Relaxed structures from a DFT study of these cases:
- the etch reaction CoCl2(s) + 2 H(Me2amd)(g) → Co(Me2amd)2(g) + 2 HCl(g) (Me2amd = N,N'-dimethylacetamidinate) of bulk CoCl2 (R-3m)
- the reaction Co* + 2 Cl* + 2 H(Me2amd)(g) → Co(Me2amd)2(g) + 2 HCl(g) (Me2amd = N,N'-dimethylacetamidinate) at the added Co atom (originally bonded to 4 Cl) on CoCl2(10-14) with one added CoCl2 unit
- the added Co atom (originally bonded to 4 Cl) carrying 1 Me2amd (the surface has 1 Cl fewer; Me2amd = N,N'-dimethylacetamidinate) on CoCl2(10-14) with one added CoCl2 unit
- the added Co atom (originally bonded to 4 Cl) carrying 2 Me2amd (the surface has 2 Cl fewer; Me2amd = N,N'-dimethylacetamidinate) on CoCl2(10-14) with one added CoCl2 unit
- the reaction Co* + 2 Cl* → CoCl2(g) at the added Co atom (originally bonded to 4 Cl) on CoCl2(10-14) with one added CoCl2 unit
- the reaction Co(Me2amd)* + Cl* + H(Me2amd)(g) → Co(Me2amd)2* + HCl(g) (Me2amd = N,N'-dimethylacetamidinate) at the added Co atom (originally bonded to 4 Cl) on CoCl2(10-14) with one added CoCl2 unit
- the reaction Co(Me2amd)2* → Co(Me2amd)2(g) (Me2amd = N,N'-dimethylacetamidinate) at the added Co atom (originally bonded to 4 Cl) on CoCl2(10-14) with one added CoCl2 unit

They can include metastable forms and reference structures, such as a clean host or a free molecule. Learned potentials proposed many of the starting structures, and made any amorphous part.

A slab (8 C, 48 Cl, 25 Co, 18 H and 4 N atoms, net moment 75 μB), relaxed in r2SCAN+rVV10 with the first 18 atoms held:
103
Lattice="12.6963 0 0 4.9352 11.6979 0 0 0 30" pbc="T T F"
Cl 12.586 0.162 6.004
Cl 2.826 2.115 6
Cl 5.766 4.064 6.002
Cl 8.706 6.013 6.003
Cl 11.646 7.96 6.004
Cl 14.584 9.909 6.005
Cl 7.898 0.851 6.411
Cl 10.836 2.801 6.411
Cl 13.774 4.753 6.413
Cl 4.016 6.702 6.414
Cl 6.955 8.65 6.414
Cl 9.894 10.598 6.411
Co 10.335 0.365 6.519
Co 13.272 2.317 6.518
Co 3.514 4.268 6.518
Co 6.454 6.216 6.52
Co 9.395 8.165 6.52
Co 12.332 10.114 6.519
Co 7.798 1.006 8.816
Co 10.734 2.95 8.818
Co 13.668 4.918 8.819
Co 3.909 6.868 8.837
Co 6.841 8.817 8.835
Co 9.783 10.76 8.82
Cl 10.201 0.569 8.86
Cl 5.416 1.412 8.863
Cl 13.136 2.527 8.856
Cl 8.348 3.362 8.866
Cl 3.375 4.483 8.853
Cl 11.281 5.304 8.865
Cl 6.311 6.434 8.857
Cl 14.227 7.27 8.887
Cl 9.247 8.379 8.854
Cl 4.46 9.219 8.906
Cl 12.194 10.325 8.856
Cl 7.397 11.162 8.886
Cl 7.733 1.114 11.256
Co 5.368 1.504 11.304
Cl 2.992 1.959 11.257
Cl 10.657 3.053 11.258
Co 8.284 3.458 11.307
Cl 5.892 3.904 11.31
Cl 13.602 5.004 11.261
Co 11.218 5.384 11.306
Cl 8.802 5.835 11.31
Cl 3.844 6.942 11.286
Co 14.151 7.36 11.336
Cl 11.722 7.751 11.259
Cl 6.799 8.903 11.284
Co 4.39 9.327 11.346
Cl 9.727 10.857 11.261
Co 7.343 11.267 11.335
Cl 14.692 9.687 11.437
Cl 4.989 11.673 11.437
Co 2.786 2.19 13.565
Co 5.754 4.091 13.643
Co 8.684 6.035 13.644
Co 11.589 8.032 13.566
Cl 10.252 0.492 13.683
Cl 5.278 1.684 13.731
Cl 11.086 5.538 13.733
Cl 8.193 3.594 13.76
Cl 13.953 7.418 13.79
Cl 4.353 9.38 13.753
Cl 7.368 11.472 13.787
Cl 13.242 2.473 13.89
Cl 12.199 10.207 13.889
Co 12.669 0.098 13.972
Co 14.61 9.811 13.969
Cl 3.517 4.296 14.23
Cl 6.445 6.231 14.223
Cl 9.366 8.176 14.231
Co 10.438 0.207 15.948
H 16.183 8.301 16.016
H 5.695 9.761 16.01
N 14.713 9.788 16.013
N 17.588 11.69 16.013
H 6.608 0.42 16.257
H 11.725 3.816 16.262
C 12.648 1.221 16.627
N 11.466 1.766 16.639
H 14.626 7.736 16.603
C 15.312 8.589 16.601
C 13.579 10.268 16.624
C 5.765 10.673 16.599
H 6.816 10.976 16.605
N 13.534 11.568 16.637
H 2.078 1.425 16.739
H 12.567 8.385 16.733
C 7.403 0.607 16.986
H 7.628 1.672 16.969
H 13.869 2.924 17.002
C 11.249 3.153 16.993
H 10.18 3.356 16.982
H 11.536 9.8 16.997
C 1.183 1.851 17.19
C 12.521 9.375 17.185
H 15.634 8.778 17.631
H 5.463 10.444 17.628
H 7.035 0.347 17.984
H 11.636 3.391 17.989
H 1.238 1.694 18.272
H 12.643 9.263 18.267

A slab (8 C, 48 Cl, 25 Co, 18 H and 4 N atoms, net moment 75 μB), relaxed in r2SCAN+rVV10 with the first 18 atoms held:
103
Lattice="12.6963 0 0 4.9352 11.6979 0 0 0 30" pbc="T T F"
Cl 12.586 0.162 6.004
Cl 2.826 2.115 6
Cl 5.766 4.064 6.002
Cl 8.706 6.013 6.003
Cl 11.646 7.96 6.004
Cl 14.584 9.909 6.005
Cl 7.898 0.851 6.411
Cl 10.836 2.801 6.411
Cl 13.774 4.753 6.413
Cl 4.016 6.702 6.414
Cl 6.955 8.65 6.414
Cl 9.894 10.598 6.411
Co 10.335 0.365 6.519
Co 13.272 2.317 6.518
Co 3.514 4.268 6.518
Co 6.454 6.216 6.52
Co 9.395 8.165 6.52
Co 12.332 10.114 6.519
Co 7.789 1.011 8.812
Co 10.733 2.96 8.815
Co 13.671 4.911 8.825
Co 3.91 6.858 8.829
Co 6.852 8.815 8.833
Co 9.781 10.761 8.827
Cl 10.197 0.574 8.859
Cl 5.399 1.414 8.873
Cl 13.136 2.526 8.857
Cl 8.345 3.369 8.861
Cl 3.375 4.471 8.853
Cl 11.29 5.317 8.872
Cl 6.315 6.43 8.855
Cl 14.227 7.259 8.894
Cl 9.257 8.378 8.855
Cl 4.466 9.217 8.884
Cl 12.188 10.327 8.855
Cl 7.402 11.161 8.908
Cl 7.72 1.113 11.239
Cl 10.667 3.067 11.243
Co 5.353 1.509 11.315
Cl 2.964 1.949 11.323
Co 8.285 3.459 11.296
Cl 5.888 3.907 11.318
Cl 13.608 4.998 11.28
Co 11.224 5.4 11.313
Cl 8.809 5.842 11.324
Cl 3.853 6.924 11.266
Cl 11.75 7.771 11.305
Cl 6.807 8.89 11.275
Co 4.396 9.317 11.298
Cl 9.728 10.854 11.282
Co 14.168 7.342 11.354
Cl 14.692 9.672 11.406
Co 7.348 11.249 11.38
Cl 4.997 11.665 11.453
Cl 10.21 0.558 13.579
Co 2.732 2.124 13.639
Co 11.663 8.042 13.62
Cl 5.293 1.646 13.729
Cl 8.217 3.559 13.717
Co 5.749 4.038 13.656
Cl 11.13 5.532 13.73
Co 8.735 6.017 13.663
Cl 4.378 9.299 13.681
Cl 14.023 7.463 13.825
Cl 7.311 11.432 13.839
Co 14.734 9.863 13.892
Co 12.531 0.04 13.973
Cl 12.334 10.211 14.035
Cl 13.191 2.36 14.112
Cl 9.427 8.168 14.24
Cl 3.509 4.228 14.257
Cl 6.497 6.152 14.301
Co 9.51 0.48 15.781
N 15.11 10.229 15.979
N 17.174 11.351 15.965
H 11.21 3.401 16.147
H 1.071 1.01 16.324
H 9.701 4.3 16.271
H 13.227 9.423 16.335
H 5.78 1.172 16.529
C 16.336 10.497 16.529
H 7.241 3.908 16.649
H 11.257 11.201 16.611
N 9.596 2.227 16.7
C 10.288 3.49 16.72
C 0.68 0.1 16.771
N 7.865 0.866 16.817
H 14.541 8.332 16.777
C 14.217 9.377 16.78
H 6.422 11.058 16.786
C 6.485 0.497 17.026
C 8.313 2.108 17.022
C 7.477 3.254 17.495
H 10.553 3.796 17.741
H 0.388 0.329 17.798
H 14.135 9.726 17.812
C 16.7 9.829 17.827
H 6.543 2.918 17.939
H 16.309 8.815 17.856
H 5.08 9.793 17.96
H 6.232 0.462 18.094
H 8.027 3.857 18.218
H 16.27 10.37 18.676

A slab (8 C, 48 Cl, 25 Co, 18 H and 4 N atoms, net moment 73 μB), relaxed in r2SCAN+rVV10 with the first 18 atoms held:
103
Lattice="12.6963 0 0 4.9352 11.6979 0 0 0 30" pbc="T T F"
Cl 12.586 0.162 6.004
Cl 2.826 2.115 6
Cl 5.766 4.064 6.002
Cl 8.706 6.013 6.003
Cl 11.646 7.96 6.004
Cl 14.584 9.909 6.005
Cl 7.898 0.851 6.411
Cl 10.836 2.801 6.411
Cl 13.774 4.753 6.413
Cl 4.016 6.702 6.414
Cl 6.955 8.65 6.414
Cl 9.894 10.598 6.411
Co 10.335 0.365 6.519
Co 13.272 2.317 6.518
Co 3.514 4.268 6.518
Co 6.454 6.216 6.52
Co 9.395 8.165 6.52
Co 12.332 10.114 6.519
Co 7.794 1.002 8.817
Co 10.73 2.968 8.821
Co 13.665 4.918 8.834
Co 3.906 6.866 8.835
Co 6.843 8.812 8.822
Co 9.796 10.752 8.818
Cl 10.196 0.578 8.857
Cl 5.409 1.411 8.864
Cl 13.133 2.533 8.853
Cl 8.343 3.356 8.868
Cl 3.372 4.483 8.855
Cl 11.287 5.32 8.888
Cl 6.311 6.43 8.854
Cl 14.22 7.268 8.899
Cl 9.254 8.375 8.857
Cl 4.459 9.212 8.887
Cl 12.197 10.317 8.859
Cl 7.412 11.161 8.866
Cl 0.052 0.012 11.257
Cl 7.718 1.103 11.258
Co 5.346 1.505 11.303
Cl 2.954 1.957 11.308
Cl 10.663 3.059 11.266
Co 8.278 3.433 11.311
Cl 5.861 3.885 11.31
Cl 13.6 4.988 11.281
Co 11.212 5.415 11.339
Cl 8.781 5.803 11.262
Cl 3.866 6.953 11.281
Co 14.15 7.373 11.333
Cl 6.785 8.91 11.266
Co 4.4 9.319 11.338
Cl 9.73 10.861 11.257
Co 7.365 11.254 11.307
Cl 11.758 7.739 11.433
Cl 14.741 9.719 11.431
Co 12.51 0.239 13.557
Co 2.799 2.139 13.638
Co 5.752 4.096 13.641
Co 8.664 6.109 13.563
Cl 8.144 3.59 13.737
Cl 14.135 7.4 13.738
Cl 12.249 10.234 13.74
Cl 7.271 11.435 13.734
Cl 5.251 1.646 13.75
Cl 11.014 5.483 13.798
Cl 4.413 9.529 13.796
Cl 10.275 0.517 13.89
Cl 9.278 8.276 13.899
Co 11.72 7.893 13.958
Co 14.614 9.815 13.955
Cl 13.258 2.338 14.234
Cl 3.509 4.273 14.236
Cl 6.438 6.235 14.236
H 9.628 11.242 15.925
H 7.233 1.267 16.005
H 13.284 6.327 16.038
N 11.851 7.847 16.013
H 15.464 7.775 16.038
N 14.61 9.681 16.012
Co 12.617 9.686 16.055
H 16.658 11.363 16.546
H 9.529 6.595 16.554
C 12.429 6.654 16.627
C 10.7 8.364 16.591
C 15.492 8.69 16.626
H 3.832 9.037 16.647
N 10.787 9.656 16.569
C 14.577 10.944 16.585
N 13.354 11.367 16.558
H 8.766 1.735 16.749
H 11.711 5.829 16.652
C 7.951 1.01 16.787
C 9.743 10.613 16.812
H 8.785 10.135 17.022
H 10.723 1.012 17.109
C 9.605 7.516 17.133
H 8.648 8.03 17.09
C 15.779 11.629 17.131
H 12.764 6.859 17.651
H 15.176 8.46 17.65
H 10.012 11.257 17.653
H 7.447 1.087 17.755
H 9.814 7.246 18.172
H 15.952 11.317 18.166

A slab (8 C, 48 Cl, 25 Co, 18 H and 4 N atoms, net moment 73 μB), relaxed in r2SCAN+rVV10 with the first 18 atoms held:
103
Lattice="12.6963 0 0 4.9352 11.6979 0 0 0 30" pbc="T T F"
Cl 12.586 0.162 6.004
Cl 2.826 2.115 6
Cl 5.766 4.064 6.002
Cl 8.706 6.013 6.003
Cl 11.646 7.96 6.004
Cl 14.584 9.909 6.005
Cl 7.898 0.851 6.411
Cl 10.836 2.801 6.411
Cl 13.774 4.753 6.413
Cl 4.016 6.702 6.414
Cl 6.955 8.65 6.414
Cl 9.894 10.598 6.411
Co 10.335 0.365 6.519
Co 13.272 2.317 6.518
Co 3.514 4.268 6.518
Co 6.454 6.216 6.52
Co 9.395 8.165 6.52
Co 12.332 10.114 6.519
Co 7.797 1.004 8.815
Co 10.738 2.955 8.819
Co 13.67 4.917 8.829
Co 3.903 6.863 8.829
Co 6.848 8.815 8.83
Co 9.784 10.758 8.824
Cl 10.201 0.571 8.859
Cl 5.41 1.412 8.862
Cl 13.138 2.528 8.857
Cl 8.351 3.364 8.854
Cl 3.371 4.476 8.852
Cl 11.29 5.314 8.882
Cl 6.31 6.431 8.854
Cl 14.221 7.265 8.907
Cl 9.256 8.376 8.854
Cl 4.459 9.22 8.884
Cl 12.193 10.322 8.856
Cl 7.403 11.161 8.899
Cl 7.727 1.112 11.248
Co 5.355 1.509 11.298
Cl 2.969 1.947 11.289
Cl 10.665 3.056 11.252
Co 8.285 3.459 11.281
Cl 5.887 3.907 11.297
Cl 13.606 5.001 11.288
Co 11.224 5.388 11.326
Cl 8.815 5.844 11.31
Cl 3.846 6.928 11.265
Cl 11.745 7.761 11.33
Cl 6.803 8.89 11.265
Co 4.385 9.322 11.3
Cl 9.735 10.854 11.27
Co 14.167 7.351 11.374
Cl 14.682 9.691 11.439
Co 7.345 11.249 11.363
Cl 4.986 11.668 11.45
Co 2.777 2.131 13.607
Co 5.749 4.076 13.63
Co 8.732 6.054 13.64
Co 11.683 8.042 13.642
Cl 5.271 1.666 13.719
Cl 8.201 3.585 13.696
Cl 4.384 9.284 13.672
Cl 10.219 0.579 13.779
Cl 11.111 5.513 13.762
Cl 14.027 7.459 13.846
Cl 7.342 11.42 13.798
Co 12.533 0.059 13.949
Co 14.744 9.914 13.922
Cl 13.242 2.359 14.069
Cl 12.343 10.193 14.094
Cl 3.512 4.267 14.212
Cl 9.438 8.182 14.244
Cl 6.498 6.19 14.276
H 7.627 1.189 15.224
N 17.311 11.288 15.934
N 15.242 10.211 15.991
Co 10.635 0.475 16.261
H 1.261 0.89 16.272
C 7.633 1.204 16.316
H 11.909 3.791 16.283
H 9.599 4.377 16.271
H 13.275 9.743 16.467
H 7.026 2.051 16.648
C 16.473 10.392 16.554
H 7.155 0.287 16.661
H 6.565 10.907 16.655
C 5.794 11.679 16.713
N 8.977 1.273 16.831
H 14.417 8.448 16.825
H 8.039 3.829 16.9
C 14.268 9.532 16.855
C 9.647 2.398 17.029
C 9.113 3.79 17.054
N 10.953 2.111 17.177
C 11.938 3.171 17.185
H 12.933 2.739 17.254
H 0.611 0.178 17.759
H 3.7 8.691 17.838
H 5.278 9.482 17.765
C 4.204 9.653 17.788
H 14.321 9.879 17.889
H 9.36 4.26 18.008
H 11.793 3.817 18.058
H 16.665 10.207 18.699

A slab (8 C, 48 Cl, 25 Co, 18 H and 4 N atoms, net moment 73 μB), relaxed in r2SCAN+rVV10 with the first 18 atoms held:
103
Lattice="12.6963 0 0 4.9352 11.6979 0 0 0 30" pbc="T T F"
Cl 12.586 0.162 6.004
Cl 2.826 2.115 6
Cl 5.766 4.064 6.002
Cl 8.706 6.013 6.003
Cl 11.646 7.96 6.004
Cl 14.584 9.909 6.005
Cl 7.898 0.851 6.411
Cl 10.836 2.801 6.411
Cl 13.774 4.753 6.413
Cl 4.016 6.702 6.414
Cl 6.955 8.65 6.414
Cl 9.894 10.598 6.411
Co 10.335 0.365 6.519
Co 13.272 2.317 6.518
Co 3.514 4.268 6.518
Co 6.454 6.216 6.52
Co 9.395 8.165 6.52
Co 12.332 10.114 6.519
Co 7.799 0.999 8.82
Co 10.739 2.949 8.821
Co 13.673 4.92 8.822
Co 3.907 6.874 8.831
Co 6.837 8.819 8.83
Co 9.779 10.757 8.821
Cl 10.202 0.568 8.859
Cl 5.414 1.408 8.866
Cl 13.14 2.528 8.856
Cl 8.353 3.355 8.87
Cl 3.378 4.487 8.854
Cl 11.288 5.306 8.868
Cl 6.308 6.436 8.857
Cl 14.227 7.275 8.887
Cl 9.243 8.378 8.855
Cl 4.452 9.233 8.875
Cl 12.19 10.32 8.855
Cl 7.392 11.164 8.885
Cl 7.733 1.098 11.259
Co 5.366 1.488 11.306
Cl 2.982 1.952 11.273
Cl 10.673 3.049 11.26
Co 8.298 3.436 11.308
Cl 5.897 3.888 11.301
Cl 13.615 5.012 11.264
Co 11.232 5.382 11.308
Cl 8.815 5.825 11.302
Cl 3.851 6.974 11.274
Co 14.16 7.381 11.337
Cl 11.733 7.759 11.274
Cl 6.766 8.909 11.273
Co 4.355 9.381 11.287
Cl 9.716 10.847 11.262
Co 7.321 11.267 11.335
Cl 14.687 9.715 11.451
Cl 4.965 11.689 11.452
Co 2.804 2.149 13.586
Co 5.77 4.057 13.63
Co 8.711 6.009 13.631
Co 11.62 8.004 13.588
Cl 5.279 1.656 13.734
Cl 8.2 3.585 13.745
Cl 11.112 5.529 13.736
Cl 10.253 0.485 13.815
Cl 13.995 7.428 13.779
Cl 4.384 9.335 13.778
Cl 7.345 11.434 13.774
Co 12.579 0.117 14.013
Cl 13.277 2.446 14.016
Co 14.627 9.898 14.015
Cl 12.21 10.167 14.014
Cl 3.535 4.279 14.214
Cl 6.456 6.216 14.19
Cl 9.375 8.155 14.219
N 12.539 0.012 16.075
H 4.432 6.534 16.12
N 14.741 9.891 16.077
H 8.999 0.109 16.204
H 11.084 1.499 16.201
H 6.919 8.18 16.162
Co 16.722 9.875 16.178
H 2.138 1.318 16.526
H 12.653 8.27 16.512
N 15.968 8.176 16.61
C 14.747 8.604 16.602
N 5.884 9.916 16.608
C 5.961 11.208 16.6
C 11.966 1.177 16.752
H 12.669 2.013 16.773
H 12.847 10.545 16.776
C 13.89 10.87 16.754
H 2.903 6.121 16.909
C 3.724 6.84 16.892
H 13.602 6.827 16.924
C 6.942 8.984 16.899
H 7.925 9.455 16.86
H 8.043 11.58 16.91
C 2.148 0.371 17.066
C 13.518 7.904 17.065
H 11.675 0.928 17.78
H 14.232 11.041 17.782
H 4.242 6.814 17.856
H 6.796 8.542 17.89
H 2.042 0.59 18.133
H 13.346 8.1 18.128

A slab (8 C, 48 Cl, 25 Co, 18 H and 4 N atoms, net moment 73 μB), relaxed in r2SCAN+rVV10 with the first 18 atoms held:
103
Lattice="12.6963 0 0 4.9352 11.6979 0 0 0 30" pbc="T T F"
Cl 12.586 0.162 6.004
Cl 2.826 2.115 6
Cl 5.766 4.064 6.002
Cl 8.706 6.013 6.003
Cl 11.646 7.96 6.004
Cl 14.584 9.909 6.005
Cl 7.898 0.851 6.411
Cl 10.836 2.801 6.411
Cl 13.774 4.753 6.413
Cl 4.016 6.702 6.414
Cl 6.955 8.65 6.414
Cl 9.894 10.598 6.411
Co 10.335 0.365 6.519
Co 13.272 2.317 6.518
Co 3.514 4.268 6.518
Co 6.454 6.216 6.52
Co 9.395 8.165 6.52
Co 12.332 10.114 6.519
Co 7.793 1.003 8.816
Co 10.731 2.967 8.82
Co 13.665 4.918 8.833
Co 3.906 6.866 8.836
Co 6.842 8.813 8.822
Co 9.795 10.753 8.818
Cl 10.196 0.578 8.857
Cl 5.409 1.412 8.867
Cl 13.133 2.533 8.853
Cl 8.344 3.356 8.863
Cl 3.372 4.483 8.856
Cl 11.288 5.32 8.886
Cl 6.31 6.43 8.854
Cl 14.221 7.268 8.9
Cl 9.253 8.376 8.857
Cl 4.458 9.213 8.888
Cl 12.197 10.318 8.859
Cl 7.412 11.162 8.868
Cl 0.051 0.014 11.261
Cl 7.72 1.105 11.256
Co 5.349 1.504 11.307
Cl 2.956 1.957 11.314
Cl 10.662 3.06 11.265
Co 8.277 3.438 11.303
Cl 5.86 3.886 11.31
Cl 13.6 4.988 11.281
Co 11.212 5.415 11.338
Cl 8.781 5.805 11.255
Cl 3.866 6.954 11.283
Co 14.151 7.372 11.334
Cl 6.782 8.91 11.267
Co 4.399 9.321 11.339
Cl 9.731 10.861 11.257
Co 7.365 11.254 11.309
Cl 11.758 7.74 11.427
Cl 14.744 9.719 11.431
Co 12.5 0.239 13.561
Co 2.801 2.132 13.645
Co 5.748 4.09 13.641
Co 8.66 6.111 13.556
Cl 8.149 3.596 13.728
Cl 14.128 7.401 13.739
Cl 12.251 10.24 13.724
Cl 7.272 11.432 13.734
Cl 5.259 1.645 13.755
Cl 11.012 5.49 13.796
Cl 4.409 9.533 13.804
Cl 10.266 0.521 13.888
Co 11.714 7.901 13.948
Cl 9.27 8.28 13.879
Co 14.61 9.818 13.955
Cl 13.259 2.329 14.246
Cl 3.508 4.266 14.241
Cl 6.437 6.229 14.239
H 7.67 1.483 15.852
H 13.253 6.34 16.045
N 11.829 7.868 16.004
Co 12.596 9.709 16.046
N 14.588 9.688 16.011
H 15.416 7.771 16.05
H 8.762 10.267 16.274
H 9.936 11.575 16.378
N 10.756 9.684 16.535
H 9.505 6.614 16.597
C 12.397 6.675 16.628
C 10.678 8.391 16.57
C 15.454 8.689 16.633
C 14.565 10.951 16.586
H 16.66 11.293 16.577
N 13.344 11.381 16.566
H 11.674 5.855 16.653
H 16.495 9.021 16.656
C 7.956 1.027 16.804
C 9.67 10.6 16.784
H 10.766 1.012 17.014
H 8.619 8.091 17.014
C 9.568 7.568 17.12
C 15.778 11.63 17.12
H 8.723 1.647 17.273
H 7.076 1.008 17.449
H 12.728 6.883 17.652
H 15.132 8.47 17.658
H 9.464 10.708 17.854
H 9.737 7.364 18.182
H 15.917 11.387 18.178

A slab (48 Cl and 24 Co atoms, net moment 72 μB), relaxed in r2SCAN+rVV10 with the first 18 atoms held:
72
Lattice="12.6963 0 0 4.9352 11.6979 0 0 0 30" pbc="T T F"
Cl 12.586 0.162 6.004
Cl 2.826 2.115 6
Cl 5.766 4.064 6.002
Cl 8.706 6.013 6.003
Cl 11.646 7.96 6.004
Cl 14.584 9.909 6.005
Cl 7.898 0.851 6.411
Cl 10.836 2.801 6.411
Cl 13.774 4.753 6.413
Cl 4.016 6.702 6.414
Cl 6.955 8.65 6.414
Cl 9.894 10.598 6.411
Co 10.335 0.365 6.519
Co 13.272 2.317 6.518
Co 3.514 4.268 6.518
Co 6.454 6.216 6.52
Co 9.395 8.165 6.52
Co 12.332 10.114 6.519
Co 7.791 1.013 8.824
Co 10.729 2.961 8.825
Co 13.669 4.909 8.828
Co 3.911 6.86 8.828
Co 6.848 8.811 8.826
Co 9.789 10.757 8.827
Cl 10.195 0.578 8.855
Cl 5.41 1.41 8.88
Cl 13.133 2.528 8.855
Cl 8.349 3.361 8.883
Cl 3.377 4.478 8.855
Cl 11.286 5.31 8.88
Cl 6.314 6.427 8.856
Cl 14.225 7.259 8.882
Cl 9.253 8.376 8.856
Cl 4.467 9.21 8.885
Cl 12.192 10.327 8.855
Cl 7.406 11.159 8.879
Cl 7.729 1.102 11.274
Co 5.347 1.506 11.327
Cl 2.944 1.939 11.302
Cl 10.671 3.055 11.274
Co 8.291 3.446 11.335
Cl 5.887 3.886 11.302
Cl 13.604 5.005 11.274
Co 11.221 5.409 11.324
Cl 8.819 5.833 11.303
Cl 3.848 6.951 11.275
Co 14.163 7.354 11.329
Cl 11.76 7.788 11.302
Cl 6.789 8.904 11.275
Co 4.408 9.299 11.334
Cl 14.702 9.735 11.303
Cl 9.724 10.854 11.274
Co 7.342 11.256 11.326
Cl 4.939 11.684 11.302
Co 12.562 0.199 13.64
Co 2.805 2.148 13.64
Co 5.743 4.097 13.639
Co 8.682 6.048 13.64
Co 11.621 7.996 13.641
Co 14.559 9.947 13.64
Cl 5.243 1.662 13.743
Cl 8.182 3.61 13.746
Cl 11.12 5.561 13.742
Cl 14.059 7.51 13.743
Cl 4.301 9.461 13.747
Cl 7.24 11.41 13.741
Cl 10.311 0.404 14.149
Cl 13.25 2.352 14.149
Cl 3.492 4.302 14.148
Cl 9.368 8.201 14.148
Cl 12.308 10.15 14.15
Cl 6.431 6.25 14.151

A slab (48 Cl and 24 Co atoms, net moment 72 μB), relaxed in r2SCAN+rVV10 with the first 18 atoms held:
72
Lattice="12.6963 0 0 4.9352 11.6979 0 0 0 30" pbc="T T F"
Cl 12.586 0.162 6.004
Cl 2.826 2.115 6
Cl 5.766 4.064 6.002
Cl 8.706 6.013 6.003
Cl 11.646 7.96 6.004
Cl 14.584 9.909 6.005
Cl 7.898 0.851 6.411
Cl 10.836 2.801 6.411
Cl 13.774 4.753 6.413
Cl 4.016 6.702 6.414
Cl 6.955 8.65 6.414
Cl 9.894 10.598 6.411
Co 10.335 0.365 6.519
Co 13.272 2.317 6.518
Co 3.514 4.268 6.518
Co 6.454 6.216 6.52
Co 9.395 8.165 6.52
Co 12.332 10.114 6.519
Cl 4.46 9.239 8.729
Co 7.787 1.013 8.819
Co 10.728 2.983 8.834
Co 3.898 6.861 8.811
Co 6.858 8.803 8.808
Co 9.799 10.75 8.826
Cl 10.197 0.583 8.853
Cl 5.402 1.403 8.872
Cl 13.13 2.53 8.857
Cl 8.346 3.361 8.865
Cl 3.37 4.487 8.858
Co 13.659 4.919 8.857
Cl 11.298 5.33 8.93
Cl 6.306 6.437 8.852
Cl 14.218 7.265 8.937
Cl 9.251 8.373 8.863
Cl 12.198 10.316 8.857
Cl 7.402 11.156 8.886
Co 4.35 9.391 11.057
Cl 3.899 7.041 11.245
Cl 7.716 1.1 11.254
Co 5.339 1.491 11.324
Cl 2.91 1.908 11.301
Cl 10.657 3.046 11.273
Co 8.267 3.455 11.32
Cl 5.843 3.866 11.278
Cl 13.623 4.983 11.312
Cl 8.784 5.814 11.267
Cl 6.699 8.921 11.26
Cl 9.732 10.838 11.262
Co 7.375 11.229 11.328
Co 11.212 5.427 11.416
Co 14.178 7.331 11.418
Cl 14.767 9.797 11.351
Cl 17.603 11.682 11.377
Cl 11.838 7.761 11.557
Co 2.905 2.251 13.618
Co 5.804 4.145 13.619
Co 8.721 6.128 13.602
Co 0.186 0.297 13.656
Cl 5.214 1.655 13.742
Cl 8.134 3.562 13.714
Co 14.436 9.751 13.654
Cl 10.997 5.467 13.783
Cl 14.365 7.492 13.789
Cl 7.31 11.342 13.752
Cl 9.261 8.32 13.902
Cl 12.33 10.342 13.971
Cl 3.554 4.386 14.118
Cl 6.473 6.281 14.145
Co 11.575 8.069 14.141
Cl 13.357 2.414 14.227
Cl 16.22 10.762 14.671
Cl 11.926 7.686 16.245

A slab (48 Cl and 24 Co atoms, net moment 72 μB), relaxed in r2SCAN+rVV10 with the first 18 atoms held:
72
Lattice="12.6963 0 0 4.9352 11.6979 0 0 0 30" pbc="T T F"
Cl 12.586 0.162 6.004
Cl 2.826 2.115 6
Cl 5.766 4.064 6.002
Cl 8.706 6.013 6.003
Cl 11.646 7.96 6.004
Cl 14.584 9.909 6.005
Cl 7.898 0.851 6.411
Cl 10.836 2.801 6.411
Cl 13.774 4.753 6.413
Cl 4.016 6.702 6.414
Cl 6.955 8.65 6.414
Cl 9.894 10.598 6.411
Co 10.335 0.365 6.519
Co 13.272 2.317 6.518
Co 3.514 4.268 6.518
Co 6.454 6.216 6.52
Co 9.395 8.165 6.52
Co 12.332 10.114 6.519
Co 7.792 1.01 8.823
Co 10.73 2.96 8.823
Co 13.671 4.907 8.827
Co 3.912 6.859 8.826
Co 6.852 8.805 8.827
Co 9.789 10.757 8.824
Cl 10.195 0.576 8.854
Cl 5.41 1.41 8.878
Cl 13.135 2.527 8.854
Cl 8.35 3.358 8.882
Cl 3.377 4.475 8.855
Cl 11.289 5.31 8.878
Cl 6.315 6.424 8.856
Cl 14.227 7.258 8.88
Cl 9.255 8.375 8.855
Cl 4.471 9.207 8.882
Cl 12.193 10.325 8.854
Cl 7.409 11.156 8.879
Cl 7.732 1.098 11.27
Co 5.35 1.502 11.325
Cl 2.947 1.935 11.298
Cl 10.672 3.052 11.27
Co 8.293 3.445 11.332
Cl 5.887 3.882 11.299
Cl 13.608 5.001 11.272
Co 11.224 5.405 11.322
Cl 8.823 5.832 11.298
Cl 3.851 6.949 11.273
Co 14.166 7.351 11.326
Cl 11.763 7.786 11.299
Cl 6.791 8.9 11.272
Co 4.41 9.298 11.328
Cl 14.702 9.733 11.299
Cl 9.729 10.85 11.271
Co 7.347 11.251 11.325
Cl 4.944 11.681 11.298
Co 12.566 0.192 13.635
Co 2.809 2.141 13.635
Co 5.748 4.091 13.636
Co 8.686 6.042 13.635
Co 11.628 7.99 13.638
Co 14.564 9.941 13.636
Cl 5.247 1.655 13.738
Cl 8.186 3.607 13.742
Cl 11.126 5.555 13.735
Cl 14.064 7.505 13.738
Cl 4.306 9.455 13.74
Cl 7.245 11.403 13.736
Cl 10.315 0.397 14.144
Cl 13.255 2.343 14.149
Cl 3.497 4.293 14.148
Cl 6.434 6.245 14.146
Cl 12.314 10.144 14.147
Cl 9.377 8.193 14.15
